Relaxed structures from a DFT study of Mn substituting for Ru at the Σ3 (111)[1-10] symmetric tilt grain boundary in CsCl-type RuAl

They can include metastable forms and reference structures, such as a clean host or a free molecule. Learned potentials proposed many of the starting structures, and made any amorphous part.

A bicrystal and its third vector (Al56MnRu55, net moment 2.9 μB), relaxed in r2SCAN:
112
Lattice="8.4373 0 0 4.2186 7.3069 0 0 -0.0001 24.9549" pbc="T T T"
Al 4.219 1.218 -0.002
Al 8.437 1.218 -0.002
Al 6.328 4.871 -0.002
Al 10.547 4.871 0
Ru 2.109 0 1.155
Ru 4.218 3.654 1.162
Ru 8.438 3.654 1.162
Ru 10.547 7.306 1.162
Al 2.109 2.433 1.959
Al 6.328 2.436 1.956
Al 4.221 6.09 1.959
Al 8.435 6.09 1.959
Ru 4.22 1.219 2.605
Ru 8.435 1.219 2.605
Ru 6.328 4.869 2.605
Ru 10.546 4.871 2.603
Al 2.109 0 3.744
Al 6.328 0 3.758
Al 4.218 3.654 3.758
Al 8.438 3.654 3.758
Ru 2.109 2.435 4.485
Ru 6.328 2.436 4.484
Ru 4.219 6.09 4.485
Ru 8.437 6.09 4.485
Al 4.223 1.221 5.363
Al 8.433 1.221 5.363
Al 6.328 4.867 5.363
Al 10.546 4.872 5.367
Ru 2.109 0.001 6.225
Ru 4.211 3.658 6.246
Ru 8.444 3.658 6.246
Ru 10.547 7.299 6.246
Al 2.109 2.433 7.12
Al 6.328 2.436 7.103
Al 4.221 6.091 7.12
Al 8.435 6.091 7.12
Ru 4.215 1.217 7.992
Ru 8.44 1.217 7.992
Ru 6.328 4.876 7.992
Ru 10.546 4.872 8.029
Al 2.109 0.001 8.689
Al 6.327 0.006 8.738
Al 4.223 3.651 8.737
Al 8.433 3.652 8.738
Ru 6.328 2.437 9.8
Ru 2.109 2.358 9.934
Ru 4.286 6.129 9.934
Ru 8.369 6.129 9.934
Al 4.289 1.259 10.5
Al 8.367 1.259 10.501
Al 6.328 4.792 10.501
Al 10.546 4.872 10.546
Mn 2.109 0.001 11.233
Ru 4.203 3.663 11.344
Ru 8.453 3.664 11.345
Ru 10.547 7.29 11.344
Al 6.327 2.437 12.418
Al 2.108 2.429 12.524
Al 4.226 6.094 12.524
Al 8.43 6.094 12.524
Ru 2.108 0.001 13.553
Ru 6.327 0.021 13.657
Ru 4.235 3.644 13.657
Ru 8.418 3.644 13.658
Al 4.185 1.199 14.426
Al 8.469 1.2 14.427
Al 6.326 4.91 14.426
Al 10.546 4.872 14.446
Ru 6.327 2.436 15.042
Ru 2.109 2.461 15.108
Ru 4.196 6.077 15.108
Ru 8.458 6.077 15.108
Al 2.108 0.001 16.167
Al 6.327 0.001 16.241
Al 4.219 3.654 16.241
Al 8.436 3.654 16.241
Ru 4.215 1.217 16.956
Ru 8.439 1.217 16.956
Ru 6.328 4.875 16.956
Ru 10.546 4.872 16.986
Al 2.109 2.433 17.839
Al 6.327 2.436 17.829
Al 4.221 6.091 17.839
Al 8.434 6.091 17.839
Ru 2.109 0 18.697
Ru 6.327 0.002 18.721
Ru 4.22 3.653 18.721
Ru 8.435 3.653 18.721
Al 4.215 1.217 19.59
Al 8.44 1.216 19.59
Al 6.327 4.875 19.59
Al 10.546 4.872 19.603
Ru 2.109 2.435 20.469
Ru 6.328 2.436 20.465
Ru 4.219 6.089 20.469
Ru 8.436 6.09 20.47
Al 2.109 0 21.192
Al 6.327 0.001 21.206
Al 4.219 3.653 21.206
Al 8.436 3.653 21.206
Ru 4.218 1.218 22.346
Ru 8.437 1.218 22.346
Ru 6.328 4.871 22.346
Ru 10.547 4.871 22.349
Al 2.109 2.436 22.998
Al 6.328 2.436 22.993
Al 4.219 6.089 22.998
Al 8.437 6.089 22.998
Ru 2.109 0 23.791
Ru 6.328 -0.001 23.797
Ru 4.218 3.653 23.797
Ru 8.438 3.653 23.797

A bicrystal and its third vector (Al28MnRu27, net moment 3 μB), relaxed in r2SCAN:
56
Lattice="4.2186 0 0 0 7.3069 0.0072 0.0002 0.0248 24.9455" pbc="T T T"
Ru 0 3.656 1.161
Ru 2.11 7.307 1.161
Al 2.109 2.434 1.954
Al 0 6.093 1.953
Ru 0 1.221 2.601
Ru 2.11 4.871 2.598
Al 0 3.654 3.757
Al 2.109 7.308 3.754
Ru 2.109 2.436 4.482
Ru 0 6.089 4.479
Al 0 1.222 5.357
Al 2.109 4.869 5.361
Ru 0 3.661 6.247
Ru 2.109 7.3 6.238
Al 2.109 2.433 7.106
Al 0 6.092 7.113
Ru 0 1.213 7.986
Ru 2.109 4.876 8.018
Al 0 3.645 8.739
Al 2.109 7.311 8.709
Ru 2.11 2.374 9.868
Ru 0 6.156 9.981
Al 0 1.301 10.471
Al 2.11 4.803 10.51
Mn 2.11 7.311 11.271
Ru 0 3.687 11.36
Al 2.11 2.466 12.476
Al 0 6.135 12.557
Ru 2.11 0.059 13.576
Ru 0.001 3.683 13.665
Al 0.001 1.237 14.415
Al 2.11 4.946 14.43
Ru 2.11 2.509 15.073
Ru 0.001 6.118 15.119
Al 2.11 0.054 16.173
Al 0.001 3.702 16.242
Ru 0.001 1.264 16.948
Ru 2.11 4.926 16.97
Al 2.11 2.483 17.822
Al 0.001 6.141 17.832
Ru 2.11 0.051 18.693
Ru 0.001 3.701 18.716
Al 0.001 1.264 19.581
Al 2.11 4.923 19.59
Ru 2.11 2.484 20.456
Ru 0.001 6.138 20.459
Al 2.11 0.051 21.186
Al 0.001 3.701 21.2
Ru 0 1.266 22.333
Ru 2.11 4.922 22.334
Al 2.11 2.487 22.986
Al 0.001 6.137 22.989
Ru 2.11 0.05 23.781
Ru 0 3.703 23.789
Al 0.001 1.244 24.941
Al 2.11 4.897 24.94

A bicrystal and its third vector (Al14MnRu13, net moment 3.3 μB), relaxed in r2SCAN:
28
Lattice="4.2186 0 0 2.1093 3.6535 0.0001 0.0001 0.0007 24.969" pbc="T T T"
Ru 2.108 0.003 1.156
Al 2.108 2.438 1.953
Ru 4.218 1.22 2.596
Al 2.108 0.002 3.753
Ru 2.108 2.438 4.477
Al 4.218 1.22 5.353
Ru 2.108 0.002 6.243
Al 2.108 2.438 7.1
Ru 4.218 1.22 8.002
Al 2.108 0.002 8.723
Ru 2.108 2.438 9.986
Al 4.217 1.22 10.439
Mn 2.108 0.003 11.33
Al 2.107 2.44 12.584
Ru 2.107 0.005 13.643
Al 4.216 1.223 14.443
Ru 2.107 2.441 15.141
Al 2.107 0.005 16.216
Ru 4.216 1.223 16.99
Al 2.107 2.441 17.845
Ru 2.107 0.005 18.723
Al 4.217 1.223 19.607
Ru 2.107 2.44 20.474
Al 2.107 0.005 21.213
Ru 4.217 1.222 22.346
Al 2.108 2.44 23.007
Ru 2.108 0.004 23.806
Al 4.217 1.221 24.957
